Relaxed point defects in K2NbTaO6 (R3)

Each is one defect in a periodic cell, named by the atoms that it adds and removes. Nearby atoms may have rearranged, and its site needn't be the most stable one. Unless it was free, the lattice is the bulk crystal's, which may come from another functional.

One O vacancy (K12Nb6O35Ta6, charge +1, atomic moments summing to 0.6 μB), loosely relaxed in r2SCAN:
59
Lattice="-2.7238 -7.863 5.9153 -8.1714 1.5726 5.9153 -8.1714 -1.5726 -5.9153" pbc="T T T"
Nb -8.245 -1.646 -3.073
O -6.641 -1.084 -1.87
O -9.346 -5.871 -1.781
O -12.065 -1.163 -1.825
O -9.341 -0.5 -1.752
O -8.513 -3.15 -1.731
K -10.906 -3.173 -0.529
K -5.478 -3.157 -0.523
K -13.595 -1.6 0.448
K -10.82 -6.321 0.502
K -8.156 -1.597 0.518
K -2.678 -1.543 0.479
O -12.409 -8.879 1.735
O -5.082 -1.639 1.734
O -8.018 -6.428 1.779
O -13.165 -6.311 1.791
O -15.227 -4.259 1.79
O -4.323 -4.265 1.768
O -9.82 -4.246 1.797
O -6.975 -3.66 1.751
O -12.437 -3.509 1.8
O -15.928 -1.605 1.793
O -10.493 -1.603 1.757
O -12.591 0.455 1.845
O -7.05 0.466 1.759
Nb -10.883 -0.001 2.732
Nb -5.436 -0.011 2.736
Nb -13.603 -4.711 2.775
Nb -8.219 -4.707 2.791
Nb -2.726 -4.731 2.769
Ta -13.614 -7.856 3.113
Ta -16.332 -3.178 3.127
Ta -5.448 -3.162 3.105
Ta -10.922 -3.121 3.132
Ta -8.068 -7.818 3.235
O -14.016 -6.277 4.119
O -3.09 -6.287 4.133
O -12.075 -4.287 4.133
O -6.666 -4.24 4.122
O -14.758 -3.629 4.137
O -9.313 -3.565 4.113
O -3.884 -3.641 4.125
O -11.336 -1.51 4.101
O -5.809 -1.547 4.093
O -9.327 0.356 4.062
O -6.485 -8.208 4.152
O -8.489 -6.215 4.203
K -16.312 -6.328 5.344
K -10.911 -6.294 5.4
K -5.412 -6.16 5.415
K -8.119 -1.585 5.397
K -13.685 -4.691 6.412
K -8.188 -4.697 6.426
O -12.453 -6.665 7.683
O -6.94 -6.699 7.679
O -10.498 -4.772 7.694
O -9.688 -1.983 7.711
Ta -10.882 -6.304 9.028
O -9.297 -6.762 10.019

One K vacancy (K11Nb6O36Ta6, charge -1), relaxed in r2SCAN:
59
Lattice="-2.7238 -7.863 5.9153 -8.1714 1.5726 5.9153 -8.1714 -1.5726 -5.9153" pbc="T T T"
O -9.81 -1.169 -4.195
Nb -8.174 -1.578 -3.216
O -8.458 -3.138 -1.861
O -6.692 -1.055 -1.86
O -9.371 -0.552 -1.858
O -9.289 -5.878 -1.822
O -12.104 -1.164 -1.808
K -5.802 -2.972 -0.437
K -10.557 -2.906 -0.426
K -10.893 -6.203 0.443
K -2.791 -1.652 0.46
K -13.55 -1.62 0.461
O -9.721 -8.233 1.717
O -13.195 -6.372 1.748
O -15.186 -4.29 1.745
O -15.891 -1.627 1.718
O -7.735 -6.304 1.762
O -9.788 -4.277 1.829
O -4.322 -4.264 1.815
O -12.393 -3.555 1.802
O -6.955 -3.523 1.838
O -5.005 -1.624 1.831
O -7.108 0.439 1.843
O -12.521 0.45 1.772
O -10.479 -1.61 1.855
Nb -13.573 -4.753 2.751
Nb -8.158 -4.68 2.769
Nb -2.702 -4.707 2.776
Nb -10.922 0 2.788
Nb -5.492 -0.015 2.777
Ta -13.65 -7.901 3.077
Ta -8.189 -7.825 3.08
Ta -16.285 -3.166 3.075
Ta -10.893 -3.15 3.186
Ta -5.423 -3.138 3.177
O -6.641 -8.315 4.121
O -14.027 -6.303 4.088
O -8.579 -6.235 4.103
O -12.004 -4.425 4.105
O -14.693 -3.608 4.083
O -9.269 -3.527 4.135
O -3.792 -3.523 4.13
O -5.883 -1.544 4.144
O -3.123 -6.238 4.15
O -6.589 -4.304 4.161
O -11.4 -1.571 4.158
O -9.394 0.431 4.164
K -16.325 -6.296 5.4
K -5.461 -6.338 5.401
K -8.158 -1.532 5.401
K -10.879 -6.676 5.478
K -13.541 -4.676 6.347
K -8.224 -4.716 6.366
O -7.027 -6.699 7.682
O -10.487 -4.775 7.728
O -9.672 -1.992 7.676
O -12.482 -6.626 7.767
Ta -10.923 -6.287 9.085
O -9.34 -6.746 10.085

One Ta vacancy (K12Nb6O36Ta5, charge -5), loosely relaxed in r2SCAN:
59
Lattice="-2.7238 -7.863 5.9153 -8.1714 1.5726 5.9153 -8.1714 -1.5726 -5.9153" pbc="T T T"
O -9.978 -1.315 -3.928
Nb -8.221 -1.698 -3.064
O -9.433 -6.28 -1.844
O -3.885 -0.509 -1.759
O -8.565 -2.909 -1.738
O -12.185 -1.058 -1.723
O -6.631 -1.038 -1.703
K -10.823 -3.051 -0.602
K -5.534 -3.023 -0.481
K -10.958 -6.165 0.413
K -13.52 -1.758 0.545
K -8.29 -1.557 0.487
K -2.677 -1.628 0.461
O -14.969 -4.336 1.422
O -15.777 -1.176 1.5
O -9.659 -4.266 1.747
O -12.272 -3.671 1.749
O -10.566 -1.63 1.739
O -13.085 -6.467 1.832
O -7.569 -6.272 1.825
O -4.464 -4.387 1.831
O -6.981 -3.375 1.811
O -4.924 -1.58 1.809
O -12.644 0.404 1.831
O -7.138 0.304 1.862
O -9.8 -7.899 1.978
Nb -13.767 -4.618 2.749
Nb -2.516 -4.704 2.751
Nb -8.051 -4.646 2.783
Nb -10.992 -0.076 2.806
Nb -5.489 0.014 2.85
Ta -13.636 -7.777 3.145
Ta -8.241 -7.803 3.118
Ta -10.88 -3.273 3.108
Ta -5.308 -3.153 3.064
O -14.334 -6.171 4.013
O -14.255 -3.428 4.042
O -3.669 -3.421 4.013
O -3.47 -6.422 4.126
O -11.756 -4.584 4.079
O -6.485 -4.283 4.106
O -9.16 -3.486 4.06
O -11.424 -1.674 4.079
O -5.804 -1.544 4.14
O -9.417 0.212 4.081
O -12.152 -8.073 4.244
O -8.446 -6.18 4.174
K -16.432 -6.407 5.516
K -10.684 -6.425 5.48
K -5.626 -6.314 5.53
K -8.078 -1.473 5.536
K -13.501 -4.76 6.242
K -8.265 -4.571 6.427
O -9.884 -2.198 7.33
O -12.537 -6.746 7.713
O -7.121 -6.634 7.73
O -10.498 -4.917 7.744
Ta -11.025 -6.316 9.078
O -9.426 -6.743 10.082

One Ta vacancy (K12Nb6O36Ta5, charge -4, atomic moments summing to 0.8 μB), loosely relaxed in r2SCAN:
59
Lattice="-2.7238 -7.863 5.9153 -8.1714 1.5726 5.9153 -8.1714 -1.5726 -5.9153" pbc="T T T"
O -9.993 -1.283 -3.934
Nb -8.218 -1.716 -3.102
O -9.379 -6.245 -1.857
O -8.482 -2.979 -1.805
O -3.896 -0.513 -1.755
O -12.179 -1.086 -1.703
O -6.638 -1.054 -1.697
K -10.745 -3.06 -0.607
K -5.487 -2.989 -0.463
K -10.938 -6.213 0.385
K -13.546 -1.748 0.54
K -8.262 -1.569 0.464
K -2.648 -1.649 0.483
O -15.857 -1.175 1.417
O -14.974 -4.26 1.517
O -12.247 -3.699 1.707
O -13.117 -6.47 1.806
O -7.589 -6.281 1.83
O -9.681 -4.285 1.769
O -4.44 -4.337 1.806
O -6.989 -3.404 1.809
O -10.542 -1.638 1.765
O -4.929 -1.578 1.809
O -12.645 0.399 1.839
O -7.158 0.29 1.866
O -9.799 -7.936 1.973
Nb -13.652 -4.734 2.639
Nb -8.056 -4.667 2.781
Nb -2.482 -4.688 2.757
Nb -10.988 -0.042 2.801
Nb -5.519 0.003 2.837
Ta -8.26 -7.817 3.141
Ta -10.868 -3.221 3.109
Ta -5.298 -3.161 3.066
Ta -13.658 -7.838 3.194
O -14.247 -6.166 4.023
O -14.319 -3.428 4.034
O -3.655 -3.408 4.013
O -3.448 -6.389 4.144
O -11.94 -4.419 4.115
O -6.488 -4.294 4.109
O -9.212 -3.511 4.085
O -11.414 -1.643 4.082
O -5.815 -1.545 4.135
O -9.439 0.257 4.094
O -8.478 -6.189 4.185
O -12.163 -8.138 4.268
K -16.4 -6.404 5.511
K -10.767 -6.363 5.464
K -5.638 -6.366 5.516
K -8.088 -1.48 5.463
K -13.535 -4.74 6.325
K -8.25 -4.557 6.426
O -9.826 -2.234 7.322
O -12.538 -6.718 7.711
O -7.141 -6.609 7.77
O -10.467 -4.916 7.766
Ta -11.018 -6.29 9.098
O -9.429 -6.74 10.093

One Nb vacancy (K12Nb5O36Ta6, charge -5), relaxed in r2SCAN:
59
Lattice="-2.7238 -7.863 5.9153 -8.1714 1.5726 5.9153 -8.1714 -1.5726 -5.9153" pbc="T T T"
O -10.387 -1.342 -3.984
O -12.297 -0.971 -1.727
O -8.727 -3.565 -1.537
O -6.512 -0.91 -1.459
O -9.605 -0.391 -1.42
K -10.979 -2.923 -0.622
K -5.493 -3.03 -0.524
K -8.272 -1.709 0.335
K -10.848 -6.139 0.381
K -2.626 -1.732 0.484
K -13.664 -1.684 0.579
O -15.095 -4.49 1.666
O -9.621 -4.258 1.722
O -4.254 -4.166 1.724
O -12.284 -3.671 1.695
O -15.901 -1.811 1.735
O -9.626 -7.777 1.83
O -7.365 -6.21 1.81
O -6.873 -3.367 1.797
O -10.536 -1.616 1.757
O -4.928 -1.481 1.807
O -12.934 -6.465 1.897
O -12.725 0.278 1.92
O -7.241 0.318 1.859
Nb -13.584 -4.808 2.742
Nb -8.003 -4.702 2.713
Nb -2.625 -4.775 2.787
Nb -11.047 0.001 2.842
Nb -5.49 0.131 2.776
Ta -10.822 -3.172 3.036
Ta -16.263 -3.034 3.037
Ta -8.375 -7.859 3.15
Ta -5.321 -3.065 3.073
Ta -13.536 -7.952 3.184
O -17.396 -4.673 3.925
O -14.534 -3.396 3.915
O -9.183 -3.42 4.016
O -6.494 -8.237 4.107
O -3.329 -6.313 4.084
O -14.152 -6.114 4.082
O -8.523 -6.104 4.088
O -11.878 -4.398 4.066
O -6.463 -4.257 4.088
O -3.692 -3.518 4.056
O -11.397 -1.619 4.09
O -9.385 0.28 4.115
O -5.75 -1.539 4.155
K -10.784 -6.492 5.362
K -8.035 -1.534 5.387
K -16.299 -6.439 5.499
K -5.568 -6.298 5.589
K -13.395 -4.65 6.262
K -8.386 -4.551 6.297
O -9.641 -2.116 7.605
O -12.596 -6.69 7.73
O -10.604 -4.86 7.652
O -7.343 -6.373 7.762
Ta -11.039 -6.348 9.035
O -9.467 -6.738 10.075

One Nb vacancy (K12Nb5O36Ta6, charge -4, atomic moments summing to 0.8 μB), loosely relaxed in r2SCAN:
59
Lattice="-2.7238 -7.863 5.9153 -8.1714 1.5726 5.9153 -8.1714 -1.5726 -5.9153" pbc="T T T"
O -10.278 -1.327 -3.986
O -12.264 -0.989 -1.727
O -8.691 -3.506 -1.514
O -6.558 -0.909 -1.452
O -9.567 -0.464 -1.488
K -10.978 -2.95 -0.591
K -5.494 -3.024 -0.542
K -10.86 -6.156 0.385
K -8.25 -1.695 0.409
K -2.662 -1.751 0.45
K -13.705 -1.663 0.576
O -15.092 -4.412 1.666
O -9.626 -4.251 1.711
O -4.248 -4.16 1.725
O -12.3 -3.657 1.694
O -9.665 -7.822 1.845
O -7.395 -6.231 1.806
O -6.86 -3.399 1.797
O -15.974 -1.753 1.792
O -10.539 -1.612 1.754
O -4.924 -1.495 1.81
O -7.203 0.346 1.843
O -12.99 -6.463 1.879
O -12.725 0.286 1.9
Nb -13.576 -4.782 2.728
Nb -8.014 -4.72 2.711
Nb -2.628 -4.766 2.763
Nb -11.054 0.01 2.824
Nb -5.494 0.099 2.782
Ta -10.815 -3.165 3.037
Ta -8.413 -7.879 3.146
Ta -5.33 -3.082 3.084
Ta -16.281 -3.04 3.092
Ta -13.564 -7.904 3.218
O -17.41 -4.621 3.948
O -14.566 -3.44 3.956
O -9.188 -3.436 4.02
O -6.525 -8.28 4.113
O -3.304 -6.304 4.077
O -14.102 -6.135 4.096
O -8.534 -6.117 4.084
O -11.893 -4.396 4.05
O -6.476 -4.257 4.103
O -3.698 -3.517 4.057
O -11.386 -1.618 4.085
O -5.759 -1.531 4.149
O -9.384 0.303 4.108
K -10.799 -6.471 5.356
K -8.062 -1.535 5.383
K -16.307 -6.402 5.499
K -5.553 -6.307 5.502
K -13.414 -4.619 6.277
K -8.326 -4.582 6.312
O -10.581 -4.851 7.646
O -9.632 -2.101 7.61
O -12.579 -6.689 7.714
O -7.217 -6.475 7.735
Ta -11.03 -6.34 9.029
O -9.445 -6.737 10.066

One interstitial O atom (K12Nb6O37Ta6, charge -3, atomic moments summing to 0.9 μB), loosely relaxed in r2SCAN:
61
Lattice="-2.7238 -7.863 5.9153 -8.1714 1.5726 5.9153 -8.1714 -1.5726 -5.9153" pbc="T T T"
Nb -8.155 -1.546 -3.04
O -9.404 -5.872 -1.766
O -12.065 -1.058 -1.774
O -8.576 -3.129 -1.746
O -6.568 -1.137 -1.726
K -5.391 -3.158 -0.484
K -10.938 -3.046 -0.471
K -8.156 -1.561 0.503
K -13.785 -1.387 0.483
K -10.95 -6.318 0.619
K -2.666 -1.442 0.563
O -9.613 -4.079 1.67
O -12.412 -8.774 1.761
O -9.587 -8.311 1.803
O -13.573 -6.275 1.762
O -7.756 -6.313 1.827
O -6.938 -3.512 1.848
O -16.055 -1.625 1.791
O -12.438 0.456 1.84
O -4.384 -4.295 1.891
O -15.233 -4.198 1.857
O -12.626 -3.173 1.914
O -4.987 -1.652 1.861
O -10.435 -1.634 1.855
Nb -8.203 -4.674 2.803
Nb -2.753 -4.708 2.842
Nb -5.424 0.025 2.84
O -11.512 -5.206 2.887
Nb -13.512 -4.636 2.945
Nb -10.848 -0.056 2.867
Ta -13.601 -7.779 3.084
Ta -10.989 -3.251 3.13
Ta -16.351 -3.156 3.113
Ta -8.138 -7.857 3.155
Ta -5.463 -3.104 3.195
O -3.183 -6.258 4.133
O -12.059 -8.315 4.165
O -6.542 -8.291 4.175
O -8.537 -6.266 4.166
O -6.665 -4.236 4.195
O -14.884 -3.669 4.243
O -9.372 -3.706 4.169
O -3.875 -3.557 4.209
O -11.146 -1.498 4.209
O -5.901 -1.512 4.197
O -9.26 0.429 4.169
O -13.864 -6.244 4.255
O -12.359 -3.708 4.476
K -10.984 -6.124 5.31
K -16.255 -6.181 5.423
K -5.47 -6.232 5.403
K -8.259 -1.67 5.432
K -13.636 -4.72 6.524
K -8.103 -4.741 6.502
O -9.773 -7.377 7.706
O -6.905 -6.808 7.659
O -12.393 -6.703 7.737
O -10.473 -4.726 7.715
O -9.771 -1.965 7.726
Ta -10.876 -6.273 9.016
O -9.261 -6.581 10.02

One interstitial Ta atom (K12Nb6O36Ta7, charge +5), loosely relaxed in r2SCAN:
61
Lattice="-2.7238 -7.863 5.9153 -8.1714 1.5726 5.9153 -8.1714 -1.5726 -5.9153" pbc="T T T"
O -9.753 -1.18 -4.268
Nb -8.249 -1.479 -3.211
O -8.765 -3.026 -1.997
O -11.942 -1.244 -1.953
O -6.245 -1.622 -1.916
O -9.27 -5.872 -1.673
K -10.892 -3.174 -0.428
K -5.513 -3.239 0.029
K -13.56 -1.485 -0.046
K -2.79 -1.558 0.348
K -8.189 -1.57 0.397
K -10.841 -6.345 0.466
O -13.151 -6.282 1.642
O -7.043 0.443 1.669
O -7.617 -6.362 1.919
O -9.889 -4.378 1.922
O -7.108 -3.494 1.946
O -12.784 -3.082 1.909
O -4.937 -1.701 1.861
O -15.343 -1.536 1.919
O -9.698 -8.106 1.993
O -15.401 -4.389 1.977
O -4.441 -4.398 1.981
O -10.297 -1.687 2.003
O -12.708 -0.082 1.954
Nb -5.421 -0.022 2.596
Nb -13.674 -4.831 2.671
Nb -10.729 0.04 2.721
Nb -8.179 -4.716 2.882
Nb -2.792 -4.727 2.852
Ta -13.639 -7.884 3.011
Ta -13.618 -1.574 2.958
Ta -8.106 -7.783 3.2
Ta -16.481 -3.155 3.166
Ta -10.856 -3.232 3.19
Ta -5.488 -3.142 3.303
O -6.389 -8.186 3.924
O -12.092 -4.498 3.902
O -11.934 -8.18 3.972
O -14.188 -6.262 3.965
O -14.552 -3.049 3.955
O -11.903 -1.658 4.002
O -9.252 0.292 3.996
O -3.064 -6.303 4.138
O -5.961 -1.482 4.057
O -8.626 -6.351 4.25
O -6.728 -4.276 4.25
O -3.894 -3.603 4.252
O -9.378 -3.546 4.264
K -5.391 -6.227 5.338
K -10.925 -6.232 5.423
K -16.377 -6.312 5.501
K -8.119 -1.608 5.528
K -13.6 -4.688 6.282
K -8.226 -4.776 6.45
O -12.488 -6.654 7.582
O -6.905 -6.715 7.575
O -10.524 -4.713 7.696
O -9.781 -1.823 7.823
Ta -10.806 -6.262 8.969
O -9.183 -6.607 9.844

One interstitial Ta atom (K12Nb6O36Ta7, charge +4, atomic moments summing to 0.9 μB), loosely relaxed in r2SCAN:
61
Lattice="-2.7238 -7.863 5.9153 -8.1714 1.5726 5.9153 -8.1714 -1.5726 -5.9153" pbc="T T T"
O -9.749 -1.176 -4.249
Nb -8.232 -1.503 -3.197
O -8.742 -3.05 -1.961
O -11.957 -1.238 -1.951
O -6.278 -1.593 -1.909
O -9.262 -5.895 -1.694
K -10.892 -3.163 -0.439
K -5.508 -3.226 0.007
K -13.559 -1.496 -0.02
K -8.186 -1.571 0.402
K -2.784 -1.548 0.357
K -10.843 -6.349 0.463
O -13.147 -6.295 1.664
O -7.046 0.446 1.678
O -9.681 -8.127 1.945
O -7.614 -6.353 1.91
O -15.387 -4.37 1.936
O -9.882 -4.377 1.901
O -7.097 -3.489 1.945
O -12.753 -3.101 1.903
O -4.938 -1.695 1.86
O -15.368 -1.555 1.915
O -4.438 -4.395 1.97
O -10.319 -1.677 1.959
O -12.705 -0.052 1.954
Nb -5.414 -0.014 2.607
Nb -13.657 -4.811 2.682
Nb -10.76 0.042 2.726
Nb -2.785 -4.726 2.845
Nb -8.186 -4.721 2.876
Ta -13.621 -7.872 3.026
Ta -13.624 -1.576 2.965
Ta -8.127 -7.793 3.185
Ta -16.46 -3.164 3.156
Ta -10.863 -3.217 3.167
Ta -5.49 -3.147 3.294
O -12.091 -4.466 3.944
O -11.946 -8.186 3.997
O -6.415 -8.192 3.953
O -14.184 -6.267 3.983
O -14.558 -3.084 3.963
O -11.865 -1.637 3.994
O -9.257 0.295 4.006
O -3.071 -6.304 4.137
O -5.956 -1.492 4.064
O -8.646 -6.341 4.23
O -6.716 -4.285 4.246
O -3.887 -3.602 4.242
O -9.372 -3.535 4.239
K -10.934 -6.234 5.427
K -5.393 -6.236 5.352
K -16.371 -6.324 5.499
K -8.121 -1.603 5.524
K -13.606 -4.685 6.283
K -8.223 -4.772 6.444
O -6.912 -6.714 7.58
O -12.492 -6.644 7.601
O -10.522 -4.717 7.696
O -9.787 -1.828 7.817
Ta -10.82 -6.272 8.975
O -9.196 -6.619 9.859

One interstitial Nb atom (K12Nb7O36Ta6, charge +5), loosely relaxed in r2SCAN:
61
Lattice="-2.7238 -7.863 5.9153 -8.1714 1.5726 5.9153 -8.1714 -1.5726 -5.9153" pbc="T T T"
O -9.757 -1.181 -4.262
Nb -8.249 -1.48 -3.207
O -8.76 -3.028 -1.991
O -6.259 -1.605 -1.913
O -11.944 -1.245 -1.949
O -9.274 -5.872 -1.678
K -10.892 -3.176 -0.431
K -5.511 -3.231 0.023
K -13.564 -1.483 -0.038
K -8.193 -1.57 0.401
K -2.787 -1.554 0.351
K -10.842 -6.345 0.466
O -13.15 -6.286 1.645
O -7.043 0.443 1.671
O -7.616 -6.36 1.914
O -9.884 -4.378 1.917
O -7.104 -3.493 1.943
O -12.77 -3.098 1.9
O -4.936 -1.699 1.862
O -15.366 -1.542 1.913
O -12.702 -0.06 1.948
O -9.698 -8.108 1.99
O -15.399 -4.389 1.977
O -4.44 -4.394 1.977
O -10.3 -1.685 2
Nb -5.422 -0.022 2.599
Nb -13.673 -4.837 2.676
Nb -10.728 0.042 2.722
Nb -8.175 -4.717 2.879
Nb -2.793 -4.727 2.85
Ta -13.639 -7.888 3.014
Nb -13.618 -1.58 2.958
Ta -8.104 -7.782 3.196
Ta -16.487 -3.155 3.159
Ta -10.853 -3.235 3.184
Ta -5.487 -3.142 3.3
O -6.391 -8.188 3.93
O -12.092 -4.494 3.905
O -11.935 -8.182 3.978
O -14.186 -6.263 3.969
O -14.558 -3.065 3.962
O -11.885 -1.655 4.006
O -9.251 0.293 3.998
O -3.068 -6.302 4.137
O -5.959 -1.483 4.06
O -8.623 -6.347 4.246
O -6.727 -4.277 4.248
O -3.895 -3.605 4.25
O -9.376 -3.548 4.26
K -5.393 -6.227 5.341
K -10.922 -6.232 5.422
K -16.378 -6.308 5.498
K -8.121 -1.612 5.524
K -13.598 -4.687 6.287
K -8.225 -4.775 6.449
O -12.486 -6.653 7.584
O -6.906 -6.714 7.58
O -10.523 -4.713 7.697
O -9.783 -1.824 7.817
Ta -10.807 -6.263 8.971
O -9.185 -6.607 9.848

One interstitial Nb atom (K12Nb7O36Ta6, charge +4, atomic moments summing to 1 μB), loosely relaxed in r2SCAN:
61
Lattice="-2.7238 -7.863 5.9153 -8.1714 1.5726 5.9153 -8.1714 -1.5726 -5.9153" pbc="T T T"
O -9.757 -1.179 -4.246
Nb -8.233 -1.494 -3.205
O -8.761 -3.04 -1.961
O -6.307 -1.54 -1.909
O -11.96 -1.234 -1.93
O -9.278 -5.889 -1.692
K -10.899 -3.171 -0.43
K -5.504 -3.216 -0.025
K -13.57 -1.504 0.013
K -8.182 -1.567 0.396
K -2.783 -1.553 0.354
K -10.848 -6.341 0.46
O -13.148 -6.296 1.668
O -7.042 0.446 1.685
O -7.625 -6.352 1.898
O -15.395 -4.388 1.942
O -9.876 -4.377 1.901
O -7.091 -3.493 1.929
O -12.725 -3.162 1.902
O -4.944 -1.69 1.854
O -15.432 -1.552 1.919
O -12.677 0.004 1.947
O -9.699 -8.113 1.953
O -4.431 -4.384 1.955
O -10.304 -1.68 1.961
Nb -5.418 -0.015 2.619
Nb -13.669 -4.813 2.678
Nb -10.753 0.036 2.717
Nb -2.784 -4.726 2.838
Nb -8.18 -4.72 2.862
Ta -13.63 -7.877 3.036
Nb -13.621 -1.575 2.964
Ta -8.11 -7.793 3.191
Ta -16.466 -3.155 3.166
Ta -10.863 -3.224 3.177
Ta -5.486 -3.147 3.282
O -12.087 -4.483 3.942
O -11.944 -8.187 3.995
O -6.4 -8.182 3.957
O -14.177 -6.265 3.987
O -14.584 -3.132 3.962
O -11.814 -1.634 3.995
O -9.257 0.296 4.008
O -3.076 -6.303 4.135
O -5.947 -1.493 4.069
O -8.628 -6.331 4.226
O -6.714 -4.282 4.235
O -3.891 -3.605 4.236
O -9.366 -3.547 4.239
K -10.92 -6.24 5.426
K -5.395 -6.227 5.356
K -16.372 -6.319 5.498
K -8.125 -1.61 5.52
K -13.603 -4.685 6.284
K -8.223 -4.779 6.437
O -6.912 -6.711 7.594
O -12.482 -6.646 7.599
O -10.517 -4.72 7.697
O -9.784 -1.835 7.811
Ta -10.822 -6.272 8.982
O -9.201 -6.626 9.873

O in place of one K atom (K11Nb6O37Ta6, charge +1), loosely relaxed in r2SCAN:
60
Lattice="-2.7238 -7.863 5.9153 -8.1714 1.5726 5.9153 -8.1714 -1.5726 -5.9153" pbc="T T T"
O -9.913 -1.191 -4.19
Nb -8.257 -1.576 -3.239
O -9.226 -5.902 -1.927
O -8.476 -3.154 -1.914
O -6.808 -1.031 -1.862
O -9.455 -0.513 -1.871
O -12.131 -1.234 -1.792
O -4.042 -0.547 -1.724
K -5.864 -2.957 -0.495
K -10.453 -2.781 -0.349
K -10.911 -6.145 0.39
K -13.614 -1.69 0.533
K -2.878 -1.727 0.534
O -8.443 -1.031 1.401
O -15.084 -4.198 1.616
O -15.973 -1.596 1.647
O -9.772 -8.247 1.697
O -13.241 -6.403 1.691
O -4.253 -4.214 1.725
O -7.747 -6.365 1.762
O -9.726 -4.293 1.835
O -12.265 -3.584 1.788
O -6.89 -3.635 1.811
O -5.151 -1.606 1.794
O -12.517 0.387 1.797
O -9.636 -1.387 2.163
O -7.614 -0.137 2.232
Nb -13.572 -4.757 2.663
Nb -2.644 -4.682 2.699
Nb -8.068 -4.746 2.793
Nb -5.475 -0.09 2.913
Nb -10.988 0.11 2.923
Ta -13.712 -7.889 3.041
Ta -16.249 -3.149 2.986
Ta -8.28 -7.86 3.062
Ta -5.367 -3.168 3.131
Ta -10.816 -3.398 3.22
O -11.393 -1.653 3.802
O -14.128 -6.272 3.994
O -14.63 -3.566 3.971
O -3.664 -3.429 3.996
O -8.542 -6.291 4.125
O -11.933 -4.592 4.106
O -6.487 -4.364 4.13
O -3.211 -6.121 4.155
O -9.21 -3.66 4.198
O -5.792 -1.612 4.215
O -9.595 0.683 4.325
K -8.219 -1.453 5.212
K -5.547 -6.427 5.416
K -16.371 -6.323 5.381
K -10.833 -6.748 5.542
K -13.592 -4.631 6.288
K -8.152 -4.658 6.402
O -9.591 -2.066 7.551
O -7.171 -6.744 7.721
O -10.489 -4.854 7.725
O -12.577 -6.543 7.811
Ta -11.109 -6.153 9.125
O -9.396 -6.674 9.845

O in place of one K atom (K11Nb6O37Ta6, charge +3), loosely relaxed in r2SCAN:
60
Lattice="-2.7238 -7.863 5.9153 -8.1714 1.5726 5.9153 -8.1714 -1.5726 -5.9153" pbc="T T T"
O -9.845 -1.144 -4.202
Nb -8.249 -1.627 -3.218
O -9.267 -5.982 -1.991
O -8.508 -3.19 -1.897
O -6.692 -1.112 -1.902
O -12.127 -1.118 -1.764
O -9.411 -0.562 -1.85
K -5.862 -3.051 -0.46
K -10.59 -2.865 -0.399
K -10.85 -6.23 0.375
K -2.797 -1.665 0.535
K -13.656 -1.632 0.538
O -8.403 -1.708 1.478
O -15.097 -4.21 1.628
O -9.741 -8.288 1.668
O -13.205 -6.369 1.702
O -7.795 -6.284 1.747
O -4.318 -4.179 1.736
O -16.022 -1.633 1.652
O -5.067 -1.621 1.808
O -12.513 0.387 1.805
O -9.81 -4.33 1.888
O -12.29 -3.508 1.851
O -7.641 -2.734 1.875
O -9.593 -1.633 2.183
O -7.324 0.095 2.163
Nb -2.643 -4.734 2.627
Nb -13.59 -4.752 2.69
Ta -8.288 -7.912 2.941
Nb -8.265 -4.842 2.946
Nb -5.435 -0.002 2.892
Ta -16.276 -3.181 2.99
Nb -11 0.143 3.01
Ta -13.645 -7.874 3.054
Ta -5.158 -3.032 3.169
Ta -10.904 -3.375 3.271
O -6.5 -4.32 3.642
O -11.388 -1.597 3.867
O -14.057 -6.262 4.01
O -14.694 -3.61 4.01
O -6.675 -8.237 4.135
O -8.657 -6.316 4.109
O -3.226 -6.156 4.073
O -3.579 -3.384 4.054
O -11.995 -4.549 4.169
O -5.731 -1.543 4.232
O -9.29 -3.719 4.289
O -9.5 0.601 4.307
K -8.175 -1.51 5.236
K -16.284 -6.284 5.357
K -5.507 -6.274 5.392
K -10.827 -6.816 5.571
K -13.549 -4.748 6.343
K -8.185 -4.696 6.493
O -9.61 -2.113 7.507
O -10.562 -4.872 7.642
O -7.075 -6.759 7.685
O -12.536 -6.692 7.792
Ta -11.062 -6.212 9.082
O -9.329 -6.578 9.899

O in place of one K atom (K11Nb6O37Ta6, charge -1), relaxed in r2SCAN:
60
Lattice="-2.7238 -7.863 5.9153 -8.1714 1.5726 5.9153 -8.1714 -1.5726 -5.9153" pbc="T T T"
O -9.845 -1.172 -4.049
Nb -8.223 -1.596 -3.06
O -12.116 -1.16 -1.788
O -9.323 -5.907 -1.67
O -8.584 -3.148 -1.684
O -6.677 -1.128 -1.734
O -9.352 -0.481 -1.71
K -10.956 -3.113 -0.496
K -5.404 -3.073 -0.497
K -13.927 -1.832 0.407
K -10.892 -6.287 0.514
K -2.495 -1.836 0.567
K -8.235 -1.621 0.568
O -9.729 -4.231 1.727
O -10.608 -1.63 1.739
O -7.019 0.434 1.696
O -9.772 -8.286 1.832
O -7.78 -6.384 1.771
O -4.238 -4.273 1.803
O -12.385 -3.609 1.796
O -6.911 -3.581 1.751
O -4.936 -1.623 1.753
O -12.589 0.34 1.831
O -13.156 -6.351 1.865
O -15.143 -4.215 1.893
O -16.018 -1.644 1.893
Nb -8.144 -4.726 2.745
Nb -5.434 -0.007 2.702
Nb -10.946 -0.014 2.807
Nb -2.693 -4.774 2.871
Nb -13.566 -4.725 2.854
Ta -8.22 -7.88 3.133
Ta -5.414 -3.16 3.116
Ta -10.853 -3.122 3.097
Ta -13.645 -7.864 3.181
Ta -16.316 -3.177 3.238
O -8.813 -0.417 3.606
O -6.644 -8.331 4.139
O -8.591 -6.255 4.104
O -6.561 -4.379 4.067
O -9.261 -3.593 4.054
O -5.841 -1.57 4.052
O -11.286 -1.544 4.135
O -13.997 -6.267 4.207
O -3.12 -6.31 4.151
O -12.02 -4.263 4.159
O -14.713 -3.585 4.225
O -3.836 -3.6 4.153
O -9.5 0.636 4.365
K -10.87 -6.299 5.417
K -16.326 -6.408 5.467
K -5.505 -6.35 5.479
K -8.19 -4.326 6.315
K -13.614 -4.66 6.433
O -7.001 -6.591 7.731
O -10.427 -4.834 7.743
O -12.512 -6.629 7.789
O -9.593 -2.14 7.801
Ta -10.857 -6.334 8.993
O -9.28 -6.725 9.981
